Relaxed structures: Si0.625Ge0.375/Ge on Si0.625Ge0.375(001)

Each layer is strained to the substrate's lattice, and an alloy is one quasirandom cell.

A superlattice of the two layers (Ge64Si32), relaxed in r2SCAN:
96
Lattice="7.798 0 0 0 7.798 0 0 0 33.756" pbc="T T T"
Si 0.003 0.006 0.718
Ge 3.897 0.004 0.732
Si 0.03 3.894 0.698
Ge 3.868 3.896 0.711
Si 1.915 0.003 2.089
Si 5.883 0.023 2.079
Si 1.914 3.896 2.099
Ge 5.884 3.873 2.078
Si 1.933 1.942 3.443
Si 1.931 5.855 3.432
Si 5.865 1.923 3.463
Ge 5.865 5.874 3.472
Si 0.003 1.94 4.825
Si 3.896 1.939 4.762
Si 0.038 5.855 4.839
Si 3.861 5.856 4.781
Ge 3.867 3.894 6.145
Ge 3.89 0.002 6.175
Si 0.028 3.9 6.158
Si 0.008 7.795 6.185
Si 1.924 0.023 7.547
Si 1.923 3.875 7.545
Ge 5.873 3.931 7.541
Si 5.873 7.769 7.543
Si 1.932 1.945 8.892
Ge 5.865 1.924 8.919
Ge 1.959 5.853 8.913
Si 5.84 5.875 8.942
Ge 0.04 1.943 10.349
Ge 3.86 1.942 10.286
Si 3.915 5.859 10.294
Ge 7.78 5.857 10.354
Si 0.029 3.898 11.724
Ge 3.869 3.924 11.692
Ge 3.89 7.776 11.724
Si 0.01 0.004 11.753
Si 5.87 0.026 13.087
Si 1.929 3.909 13.105
Ge 5.87 3.872 13.085
Si 1.929 7.789 13.115
Si 1.948 1.951 14.446
Si 5.849 1.924 14.473
Si 1.942 5.848 14.465
Ge 5.856 5.875 14.476
Si 0.006 1.945 15.8
Si 3.893 1.945 15.791
Si 0.027 5.852 15.834
Si 3.871 5.852 15.816
Ge 0.01 0.007 17.203
Ge 3.889 0.004 17.194
Ge 0.004 3.892 17.195
Ge 3.895 3.894 17.186
Ge 5.846 0.001 18.633
Ge 1.953 3.892 18.641
Ge 5.846 3.898 18.631
Ge 1.953 0.007 18.651
Ge 5.847 1.95 20.078
Ge 1.951 1.951 20.09
Ge 1.951 5.846 20.079
Ge 5.848 5.848 20.076
Ge 7.796 1.95 21.524
Ge 3.901 1.95 21.525
Ge 0 5.848 21.52
Ge 3.9 5.848 21.522
Ge 3.9 -0.001 22.965
Ge 7.797 -0.001 22.964
Ge 3.901 3.9 22.965
Ge 7.797 3.899 22.965
Ge 1.95 0 24.406
Ge 5.848 -0.001 24.407
Ge 1.95 3.899 24.406
Ge 5.848 3.899 24.407
Ge 1.951 1.95 25.848
Ge 5.848 1.95 25.847
Ge 1.951 5.848 25.848
Ge 5.848 5.848 25.847
Ge 3.9 1.95 27.292
Ge -0.001 1.95 27.288
Ge 3.901 5.848 27.291
Ge 7.797 5.848 27.286
Ge 3.901 -0.001 28.733
Ge 0 3.9 28.728
Ge 3.9 3.9 28.735
Ge 7.797 7.797 28.725
Ge 5.854 0.001 30.175
Ge 1.946 3.9 30.173
Ge 5.853 3.899 30.176
Ge 1.945 7.797 30.164
Ge 1.942 1.944 31.604
Ge 5.858 1.95 31.62
Ge 5.86 5.849 31.619
Ge 1.939 5.855 31.611
Ge 3.89 1.945 33.034
Ge 3.896 5.854 33.039
Ge 0.01 1.946 33.07
Ge 0.004 5.852 33.08
